Relaxed structures from a DFT study of interstitial Na at the I2 stacking fault on (0001) in ZnO (P63mc)

They can include metastable forms and reference structures, such as a clean host or a free molecule. Learned potentials proposed many of the starting structures, and made any amorphous part.

A guest at one site (NaO120Zn120, charge +1), relaxed in r2SCAN:
241
Lattice="9.7068 -5.6042 0 0 11.2085 0 -1.6178 -0.934 26.0828" pbc="T T T"
Zn 4.854 -2.801 0.002
Zn 8.09 -2.802 0.003
Zn 0 0 0.002
Zn 3.236 0 0
Zn 6.471 0 0.001
Zn 1.618 2.802 0
Zn 4.853 2.802 0.002
Zn 8.089 2.803 0.002
Zn 0.001 5.605 0.002
Zn 3.235 5.605 0.001
Zn 6.472 5.604 0.002
Zn 1.618 8.408 0.003
O 4.854 -2.802 1.975
O 8.09 -2.802 1.976
O 0 0 1.976
O 3.235 0 1.974
O 6.471 0 1.975
O 1.617 2.802 1.974
O 4.853 2.802 1.975
O 8.089 2.803 1.975
O 0 5.605 1.975
O 3.236 5.604 1.975
O 6.472 5.604 1.975
O 1.618 8.407 1.976
Zn 6.472 -3.736 2.596
Zn 1.618 -0.934 2.598
Zn 4.853 -0.934 2.595
Zn 8.089 -0.934 2.595
Zn 0.001 1.868 2.598
Zn 3.235 1.868 2.595
Zn 6.471 1.868 2.595
Zn 1.618 4.67 2.595
Zn 4.854 4.67 2.595
Zn 8.089 4.67 2.599
Zn 0 7.473 2.596
Zn 3.236 7.472 2.595
O 6.473 -3.737 4.573
O 1.619 -0.935 4.577
O 4.854 -0.935 4.573
O 8.09 -0.934 4.573
O 0 1.869 4.577
O 3.234 1.867 4.573
O 6.471 1.868 4.573
O 1.618 4.67 4.573
O 4.854 4.669 4.573
O 8.089 4.67 4.577
O 0 7.474 4.574
O 3.237 7.472 4.573
Zn 4.855 -2.803 5.187
Zn 8.088 -2.801 5.19
Zn 0 0 5.188
Zn 3.238 0 5.19
Zn 6.471 0 5.186
Zn 1.619 2.803 5.19
Zn 4.852 2.801 5.187
Zn 8.089 2.8 5.19
Zn 0 5.605 5.187
Zn 3.236 5.604 5.186
Zn 6.469 5.604 5.19
Zn 1.619 8.404 5.19
O 4.858 -2.805 7.168
O 8.087 -2.798 7.173
O 0 0 7.172
O 3.241 0 7.173
O 6.471 0 7.167
O 1.62 2.806 7.173
O 4.849 2.799 7.168
O 8.087 2.798 7.173
O 0 5.609 7.168
O 3.236 5.604 7.167
O 6.466 5.604 7.173
O 1.621 8.402 7.173
Zn 6.472 -3.737 7.784
Zn 1.621 -0.936 7.771
Zn 4.859 -0.939 7.779
Zn 8.09 -0.927 7.779
Zn 0 1.872 7.771
Zn 3.235 1.867 7.784
Zn 6.464 1.865 7.779
Zn 1.617 4.677 7.779
Zn 4.848 4.665 7.779
Zn 8.086 4.668 7.771
Zn 0 7.473 7.784
Zn 3.243 7.469 7.779
O 6.483 -3.742 9.774
O 1.626 -0.938 9.758
O 4.867 -0.947 9.764
O 8.094 -0.916 9.764
O 0.001 1.878 9.758
O 3.225 1.862 9.774
O 6.454 1.863 9.764
O 1.614 4.689 9.764
O 4.841 4.658 9.764
O 8.082 4.666 9.758
O 0.001 7.486 9.773
O 3.254 7.468 9.764
Zn 0.001 0 10.334
Zn 4.867 -2.809 10.391
Zn 8.095 -2.781 10.354
Zn 3.252 -0.014 10.354
Zn 6.472 0 10.387
Zn 1.613 2.824 10.354
Zn 4.841 2.795 10.391
Zn 8.069 2.796 10.353
Zn 0.001 5.619 10.391
Zn 3.236 5.605 10.387
Zn 6.456 5.59 10.354
Zn 1.639 8.401 10.354
O 0.001 0.002 12.313
O 4.87 -2.81 12.382
O 8.09 -2.754 12.358
O 3.277 -0.022 12.358
O 6.472 0.001 12.376
O 4.838 2.794 12.382
O 8.05 2.78 12.358
O 1.619 2.85 12.358
O 0.001 5.624 12.382
O 3.237 5.606 12.376
O 6.432 5.583 12.358
O 1.659 8.384 12.358
Zn 7.955 -4.591 12.879
Zn 1.753 1.013 12.879
Zn 0.001 9.187 12.879
Zn 3.258 -1.879 13.007
Zn 6.46 -1.848 13.021
Zn 4.877 0.937 13.021
Zn 8.08 0.916 13.021
Zn 6.451 3.725 13.007
Zn 0.001 3.762 13.007
Zn 3.249 3.756 13.021
Zn 1.629 6.52 13.021
Zn 4.832 6.541 13.021
Na 0.001 0.002 14.339
O 8.054 -4.648 15.023
O 3.281 -1.892 14.99
O 6.482 -1.863 15
O 4.853 0.926 15
O 8.082 0.942 15
O 1.654 0.957 15.023
O 3.227 3.741 15
O 6.427 3.712 14.99
O 0.001 3.79 14.99
O 1.626 6.547 15
O 4.856 6.53 15
O 0.001 9.301 15.023
Zn 6.45 -3.721 15.655
Zn 4.881 -0.93 15.653
Zn 8.075 -0.91 15.653
Zn 6.46 1.846 15.653
Zn 3.259 1.883 15.656
Zn 1.634 4.694 15.653
Zn 4.828 4.674 15.653
Zn 0.001 7.448 15.655
Zn 3.249 7.45 15.653
Zn 1.761 -1.014 15.765
Zn 0.001 2.034 15.765
Zn 7.948 4.59 15.765
O 6.467 -3.732 17.626
O 4.854 -0.933 17.621
O 8.091 -0.932 17.621
O 3.241 1.873 17.627
O 6.471 1.871 17.621
O 1.618 4.672 17.621
O 4.855 4.671 17.621
O 0.001 7.469 17.626
O 3.237 7.475 17.621
O 1.629 -0.938 17.678
O 0.001 1.882 17.678
O 8.08 4.666 17.678
Zn 8.073 -4.659 18.292
Zn 3.266 -1.883 18.305
Zn 6.474 -1.864 18.272
Zn 1.635 0.945 18.292
Zn 4.855 0.933 18.272
Zn 8.087 0.936 18.272
Zn 3.235 3.74 18.272
Zn 6.442 3.721 18.305
Zn 0.001 3.772 18.305
Zn 1.621 6.541 18.272
Zn 4.853 6.537 18.272
Zn 0.001 9.323 18.292
O 6.472 -1.866 20.237
O 4.855 0.935 20.237
O 8.089 0.935 20.237
O 3.236 3.739 20.237
O 1.62 6.54 20.237
O 4.853 6.539 20.237
O 8.088 -4.668 20.251
O 3.241 -1.869 20.258
O 1.621 0.937 20.251
O 0.001 3.743 20.258
O 6.467 3.735 20.258
O 0.001 9.34 20.251
Zn 6.467 -3.732 20.885
Zn 1.619 -0.933 20.888
Zn 4.86 -0.929 20.889
Zn 8.084 -0.929 20.889
Zn 0.001 1.87 20.888
Zn 3.241 1.872 20.885
Zn 6.472 1.863 20.889
Zn 1.624 4.675 20.889
Zn 4.849 4.675 20.889
Zn 8.089 4.671 20.888
Zn 0.001 7.468 20.885
Zn 3.236 7.467 20.889
O 6.47 -3.734 22.85
O 1.618 -0.933 22.853
O 4.855 -0.932 22.853
O 8.088 -0.932 22.853
O 0 1.869 22.853
O 3.237 1.87 22.85
O 6.472 1.867 22.853
O 1.62 4.672 22.853
O 4.852 4.672 22.853
O 8.089 4.671 22.853
O 0 7.472 22.85
O 3.236 7.471 22.853
Zn 8.089 -4.669 23.486
Zn 3.237 -1.868 23.485
Zn 6.472 -1.868 23.489
Zn 1.619 0.935 23.485
Zn 4.853 0.935 23.489
Zn 8.09 0.935 23.489
Zn 0 3.738 23.485
Zn 3.236 3.737 23.489
Zn 6.471 3.737 23.486
Zn 1.618 6.54 23.489
Zn 4.854 6.539 23.489
Zn 0 9.34 23.486
O 8.089 -4.67 25.455
O 3.236 -1.868 25.455
O 6.472 -1.868 25.457
O 1.618 0.935 25.455
O 4.854 0.935 25.457
O 8.089 0.935 25.457
O 0 3.737 25.455
O 3.236 3.737 25.457
O 6.472 3.737 25.455
O 1.618 6.539 25.457
O 4.854 6.539 25.457
O 0 9.341 25.455

A guest at one site (NaO120Zn120, charge +1), relaxed in r2SCAN:
241
Lattice="9.7068 -5.6042 0 0 11.2085 0 -1.6178 -0.934 26.0828" pbc="T T T"
Na 1.618 0.933 0.864
O -0.005 -0.005 1.919
O 3.241 -0.005 1.919
O 1.618 2.807 1.919
O 4.852 -2.804 1.953
O 8.071 -2.793 1.954
O 6.47 -0.001 1.953
O 4.872 2.811 1.954
O 8.091 2.8 1.953
O -0.001 5.601 1.953
O 3.236 5.601 1.953
O 6.472 5.604 1.953
O 1.618 8.383 1.954
Zn 6.462 -3.74 2.605
Zn 4.854 -0.936 2.6
Zn 8.086 -0.927 2.605
Zn 6.48 1.864 2.605
Zn 1.618 4.669 2.6
Zn 4.857 4.677 2.605
Zn 8.088 4.668 2.599
Zn -0.006 7.463 2.605
Zn 3.242 7.463 2.605
Zn 1.618 -1.014 2.659
Zn -0.067 1.905 2.659
Zn 3.303 1.905 2.659
O 6.473 -3.739 4.571
O 1.618 -0.939 4.593
O 4.852 -0.936 4.565
O 8.09 -0.937 4.571
O -0.001 1.867 4.593
O 3.238 1.867 4.593
O 6.471 1.865 4.571
O 1.618 4.665 4.565
O 4.853 4.667 4.571
O 8.092 4.669 4.565
O 0.001 7.47 4.571
O 3.236 7.47 4.571
Zn 4.854 -2.804 5.216
Zn 8.076 -2.797 5.233
Zn -0.007 -0.007 5.233
Zn 3.244 -0.007 5.233
Zn 6.471 -0.003 5.216
Zn 1.618 2.809 5.233
Zn 4.867 2.807 5.233
Zn 8.09 2.8 5.216
Zn 0.001 5.601 5.216
Zn 3.236 5.601 5.216
Zn 6.472 5.601 5.216
Zn 1.618 8.388 5.233
O 4.854 -2.805 7.182
O 8.088 -2.805 7.193
O 0 -0.004 7.192
O 3.237 -0.004 7.192
O 6.471 -0.004 7.182
O 1.618 2.799 7.192
O 4.855 2.799 7.193
O 8.089 2.799 7.182
O 0.001 5.6 7.182
O 3.236 5.6 7.182
O 6.472 5.6 7.182
O 1.618 8.401 7.193
Zn 6.469 -3.742 7.829
Zn 1.618 -0.939 7.833
Zn 4.857 -0.94 7.83
Zn 8.09 -0.935 7.829
Zn 0 1.865 7.833
Zn 3.237 1.865 7.834
Zn 6.474 1.862 7.829
Zn 1.618 4.67 7.831
Zn 4.854 4.67 7.829
Zn 8.086 4.664 7.83
Zn -0.002 7.467 7.829
Zn 3.239 7.467 7.829
O 6.471 -3.74 9.796
O 1.619 -0.938 9.799
O 4.855 -0.939 9.797
O 8.09 -0.937 9.796
O 0.001 1.864 9.799
O 3.237 1.864 9.8
O 6.473 1.864 9.796
O 1.619 4.667 9.798
O 4.854 4.667 9.796
O 8.089 4.666 9.797
O 0 7.467 9.796
O 3.237 7.468 9.796
Zn 4.854 -2.806 10.436
Zn 8.089 -2.806 10.434
Zn 0 -0.005 10.434
Zn 3.237 -0.004 10.436
Zn 6.472 -0.004 10.435
Zn 1.619 2.799 10.436
Zn 4.856 2.799 10.434
Zn 8.09 2.798 10.435
Zn 0.001 5.6 10.436
Zn 3.237 5.6 10.435
Zn 6.472 5.6 10.435
Zn 1.619 8.401 10.434
O 4.853 -2.806 12.412
O 8.089 -2.806 12.41
O 0.001 -0.004 12.41
O 3.236 -0.004 12.412
O 6.472 -0.004 12.411
O 1.619 2.798 12.412
O 4.856 2.799 12.411
O 8.09 2.798 12.411
O 0.001 5.599 12.412
O 3.236 5.6 12.411
O 6.472 5.601 12.411
O 1.618 8.402 12.411
Zn 8.091 -4.674 13.043
Zn 3.235 -1.871 13.043
Zn 6.471 -1.872 13.043
Zn 1.618 0.93 13.043
Zn 4.854 0.931 13.043
Zn 8.09 0.93 13.043
Zn 0 3.731 13.043
Zn 3.237 3.732 13.043
Zn 6.474 3.733 13.043
Zn 1.618 6.534 13.043
Zn 4.854 6.535 13.043
Zn 0.001 9.337 13.043
O 8.092 -4.675 15.023
O 3.234 -1.871 15.024
O 6.472 -1.872 15.024
O 1.616 0.929 15.024
O 4.854 0.93 15.024
O 8.09 0.931 15.024
O 0 3.73 15.024
O 3.236 3.732 15.024
O 6.474 3.734 15.024
O 1.618 6.535 15.024
O 4.854 6.534 15.024
O 0.001 9.339 15.023
Zn 6.475 -3.742 15.644
Zn 4.853 -0.939 15.646
Zn 8.091 -0.938 15.646
Zn 3.233 1.862 15.644
Zn 6.472 1.866 15.646
Zn 1.617 4.666 15.646
Zn 4.855 4.665 15.646
Zn 0.001 7.472 15.644
Zn 3.236 7.47 15.646
Zn 1.617 -0.937 15.654
Zn 0.001 1.863 15.653
Zn 8.091 4.667 15.653
O 6.479 -3.744 17.624
O 1.616 -0.936 17.634
O 4.853 -0.94 17.626
O 8.092 -0.937 17.627
O 0 1.863 17.634
O 3.228 1.861 17.624
O 6.47 1.868 17.627
O 1.615 4.668 17.626
O 4.855 4.664 17.627
O 8.091 4.668 17.634
O 0 7.478 17.624
O 3.238 7.472 17.627
Zn 3.234 -1.87 18.248
Zn 6.473 -1.875 18.233
Zn 4.849 0.932 18.233
Zn 8.092 0.935 18.233
Zn 0 3.731 18.248
Zn 3.234 3.729 18.233
Zn 6.474 3.735 18.248
Zn 1.615 6.539 18.233
Zn 4.858 6.536 18.233
Zn 8.092 -4.675 18.259
Zn 1.616 0.93 18.259
Zn 0 9.34 18.259
O 8.095 -4.675 20.246
O 3.232 -1.868 20.236
O 6.475 -1.879 20.216
O 1.612 0.929 20.246
O 4.845 0.934 20.216
O 8.095 0.939 20.216
O 0 3.73 20.236
O 3.233 3.726 20.216
O 6.475 3.736 20.236
O 1.612 6.543 20.216
O 4.863 6.538 20.216
O 0 9.345 20.246
Zn 6.474 -3.74 20.849
Zn 4.864 -0.934 20.818
Zn 8.083 -0.928 20.818
Zn 3.233 1.865 20.849
Zn 6.468 1.857 20.818
Zn 1.625 4.676 20.818
Zn 4.844 4.67 20.818
Zn 0 7.474 20.849
Zn 3.239 7.461 20.818
Zn 1.619 -0.936 20.863
Zn 0 1.867 20.863
Zn 8.089 4.668 20.863
O 6.484 -3.745 22.839
O 4.881 -0.936 22.802
O 8.076 -0.912 22.802
O 6.457 1.844 22.802
O 3.223 1.859 22.839
O 1.631 4.693 22.802
O 4.826 4.668 22.802
O 3.25 7.448 22.802
O 0 7.486 22.839
O 1.631 -0.943 22.865
O 0 1.882 22.865
O 8.076 4.662 22.865
Zn 3.282 -1.896 23.367
Zn 6.486 -1.871 23.438
Zn 4.844 0.921 23.438
Zn 8.083 0.947 23.438
Zn 3.221 3.733 23.438
Zn 6.425 3.708 23.367
Zn 0 3.788 23.367
Zn 4.863 6.525 23.438
Zn 1.624 6.551 23.438
Zn 8.093 -4.673 23.469
Zn 1.614 0.931 23.469
Zn 0 9.343 23.468
O 3.383 -1.955 25.36
O 6.526 -1.889 25.424
O 4.809 0.895 25.424
O 8.079 0.99 25.424
O 6.324 3.65 25.36
O 3.181 3.716 25.424
O 0 3.906 25.36
O 4.898 6.5 25.424
O 1.628 6.594 25.424
O 0 -1.803 25.479
O -1.56 0.9 25.479
O 1.56 0.9 25.479
Zn 1.839 -1.063 25.927
Zn 0 2.123 25.928
Zn 7.868 4.542 25.927
Zn 6.499 -3.753 26.061
Zn 4.926 -0.955 26.068
Zn 8.07 -0.862 26.068
Zn 6.417 1.814 26.068
Zn 3.208 1.851 26.061
Zn 4.781 4.649 26.068
Zn 1.637 4.742 26.068
Zn 3.29 7.418 26.069
Zn 0 7.503 26.061

A guest at one site (NaO120Zn120, charge +1), relaxed in r2SCAN:
241
Lattice="9.7068 -5.6042 0 0 11.2085 0 -1.6178 -0.934 26.0828" pbc="T T T"
O 4.855 -2.8 1.965
O 8.092 -2.803 1.965
O 0.002 0.001 1.968
O 3.237 0.003 1.973
O 6.472 0.001 1.968
O 1.621 2.801 1.973
O 4.853 2.801 1.973
O 8.089 2.801 1.965
O 0.003 5.604 1.965
O 3.237 5.604 1.968
O 6.471 5.604 1.965
O 1.619 8.408 1.965
Zn 6.473 -3.736 2.577
Zn 1.619 -0.934 2.584
Zn 4.855 -0.934 2.584
Zn 8.092 -0.934 2.576
Zn 0.001 1.868 2.584
Zn 3.237 1.869 2.595
Zn 6.473 1.869 2.584
Zn 1.619 4.671 2.584
Zn 4.855 4.671 2.584
Zn 8.089 4.67 2.576
Zn 0.002 7.473 2.577
Zn 3.237 7.474 2.576
O 6.473 -3.736 4.558
O 1.619 -0.935 4.568
O 4.856 -0.935 4.568
O 8.093 -0.934 4.557
O 0 1.869 4.568
O 3.237 1.869 4.582
O 6.475 1.869 4.567
O 1.619 4.672 4.568
O 4.856 4.672 4.567
O 8.089 4.67 4.557
O 0.002 7.473 4.558
O 3.237 7.475 4.557
Zn 4.856 -2.806 5.171
Zn 8.086 -2.799 5.171
Zn -0.003 -0.002 5.167
Zn 3.237 -0.006 5.177
Zn 6.478 -0.002 5.167
Zn 1.614 2.806 5.178
Zn 4.861 2.806 5.178
Zn 8.095 2.805 5.171
Zn -0.003 5.608 5.171
Zn 3.237 5.611 5.167
Zn 6.477 5.608 5.172
Zn 1.619 8.402 5.171
O 4.855 -2.811 7.156
O 8.081 -2.798 7.156
O -0.009 -0.006 7.153
O 3.236 -0.015 7.171
O 6.482 -0.006 7.154
O 1.606 2.81 7.171
O 4.867 2.81 7.171
O 8.098 2.806 7.156
O -0.007 5.61 7.156
O 3.237 5.616 7.154
O 6.479 5.61 7.156
O 1.618 8.397 7.156
Zn 1.6 -0.946 7.746
Zn 4.872 -0.946 7.747
Zn -0.019 1.858 7.746
Zn 3.236 1.868 7.73
Zn 6.492 1.858 7.747
Zn 1.617 4.692 7.746
Zn 4.855 4.692 7.747
Zn 6.472 -3.736 7.778
Zn 8.096 -0.938 7.78
Zn 8.083 4.667 7.78
Zn 0.001 7.472 7.778
Zn 3.237 7.48 7.78
O 1.577 -0.958 9.745
O 4.894 -0.958 9.745
O -0.041 1.845 9.745
O 6.513 1.845 9.745
O 3.236 1.868 9.703
O 1.617 4.718 9.745
O 4.854 4.717 9.745
O 6.471 -3.736 9.762
O 8.104 -0.943 9.766
O 8.074 4.662 9.766
O 0 7.473 9.762
O 3.236 7.49 9.766
Zn 3.235 -0.152 10.261
Zn 1.486 2.878 10.261
Zn 4.985 2.878 10.261
Zn 4.863 -2.822 10.406
Zn 8.067 -2.8 10.406
Zn -0.021 -0.012 10.393
Zn 6.492 -0.012 10.393
Zn 8.112 2.805 10.405
Zn -0.013 5.623 10.406
Zn 3.236 5.628 10.393
Zn 6.484 5.622 10.406
Zn 1.609 8.386 10.406
Na 3.235 1.868 11.727
O 4.859 -2.797 12.385
O 8.09 -2.81 12.385
O -0.046 -0.026 12.377
O 3.235 -0.042 12.408
O 6.516 -0.026 12.377
O 1.581 2.823 12.409
O 4.889 2.823 12.409
O 8.087 2.795 12.385
O 0.007 5.607 12.385
O 6.463 5.607 12.385
O 3.235 5.656 12.377
O 1.612 8.412 12.385
Zn 8.062 -4.666 13.038
Zn 3.235 -1.893 13.045
Zn 6.48 -1.894 13.038
Zn 8.116 0.939 13.038
Zn -0.022 3.749 13.045
Zn 6.493 3.749 13.044
Zn 1.6 6.559 13.038
Zn 4.87 6.559 13.038
Zn -0.01 9.315 13.038
Zn 1.474 0.852 13.154
Zn 4.996 0.851 13.154
Zn 3.235 3.901 13.154
O 8.092 -4.667 15.011
O 3.236 -1.879 15.021
O 6.467 -1.867 15.011
O 8.086 0.938 15.011
O -0.009 3.742 15.021
O 6.48 3.741 15.021
O 1.616 6.534 15.011
O 4.855 6.534 15.012
O 0.005 9.341 15.011
O 1.609 0.929 15.07
O 4.862 0.929 15.07
O 3.236 3.747 15.071
Zn 6.471 -3.736 15.662
Zn 1.623 -0.962 15.688
Zn 4.849 -0.962 15.689
Zn 8.079 -0.928 15.664
Zn -0.022 1.886 15.688
Zn 3.236 1.868 15.686
Zn 6.493 1.886 15.688
Zn 1.591 4.68 15.688
Zn 4.88 4.681 15.689
Zn 8.1 4.676 15.664
Zn 0 7.473 15.662
Zn 3.236 7.46 15.664
O 6.471 -3.736 17.627
O 1.619 -0.938 17.645
O 4.853 -0.938 17.646
O 8.087 -0.932 17.63
O -0.003 1.871 17.646
O 3.236 1.868 17.644
O 6.475 1.871 17.646
O 1.614 4.672 17.646
O 4.858 4.672 17.646
O 8.092 4.672 17.63
O 0 7.472 17.627
O 3.236 7.47 17.63
Zn 8.085 -4.672 18.279
Zn 3.236 -1.875 18.284
Zn 6.475 -1.871 18.279
Zn 1.616 0.933 18.279
Zn 4.856 0.933 18.28
Zn 8.094 0.932 18.279
Zn -0.006 3.74 18.284
Zn 3.236 3.739 18.28
Zn 6.478 3.74 18.285
Zn 1.617 6.543 18.279
Zn 4.854 6.543 18.279
Zn -0.003 9.338 18.279
O 8.089 -4.67 20.244
O 3.237 -1.869 20.248
O 6.474 -1.868 20.244
O 1.618 0.934 20.245
O 4.855 0.934 20.246
O 8.092 0.934 20.244
O 0 3.738 20.248
O 3.237 3.738 20.245
O 6.475 3.738 20.249
O 1.619 6.54 20.244
O 4.855 6.54 20.244
O 0 9.34 20.244
Zn 6.473 -3.735 20.882
Zn 1.618 -0.934 20.879
Zn 4.855 -0.934 20.879
Zn 8.089 -0.933 20.883
Zn 0.001 1.868 20.879
Zn 3.237 1.869 20.879
Zn 6.473 1.868 20.879
Zn 1.619 4.672 20.879
Zn 4.855 4.672 20.879
Zn 8.092 4.672 20.883
Zn 0.002 7.473 20.882
Zn 3.237 7.472 20.883
O 1.619 -0.933 22.849
O 4.855 -0.934 22.849
O 0.002 1.868 22.849
O 3.237 1.868 22.848
O 6.473 1.868 22.849
O 1.619 4.67 22.849
O 4.855 4.67 22.849
O 6.473 -3.736 22.851
O 8.09 -0.934 22.851
O 8.091 4.671 22.851
O 0.002 7.473 22.851
O 3.237 7.472 22.851
Zn 8.092 -4.669 23.479
Zn 3.237 -1.867 23.478
Zn 6.472 -1.868 23.478
Zn 1.619 0.934 23.479
Zn 4.854 0.934 23.477
Zn 8.09 0.935 23.477
Zn 0.002 3.735 23.478
Zn 3.237 3.735 23.477
Zn 6.473 3.736 23.477
Zn 1.619 6.538 23.478
Zn 4.855 6.538 23.477
Zn 0.003 9.341 23.479
O 8.093 -4.669 25.453
O 3.236 -1.866 25.451
O 6.472 -1.867 25.452
O 1.62 0.935 25.453
O 4.854 0.935 25.451
O 8.091 0.935 25.451
O 0.003 3.735 25.451
O 3.237 3.735 25.451
O 6.474 3.737 25.451
O 1.62 6.538 25.452
O 4.856 6.539 25.451
O 0.003 9.342 25.453
Zn 3.238 -3.734 26.07
Zn 6.474 -3.736 26.071
Zn -1.615 -0.933 26.073
Zn 1.62 -0.932 26.077
Zn 4.855 -0.933 26.073
Zn 0.003 1.868 26.077
Zn 3.237 1.868 26.076
Zn 6.472 1.869 26.07
Zn -1.615 4.671 26.07
Zn 1.62 4.67 26.073
Zn 4.855 4.67 26.07
Zn 0.002 7.474 26.071
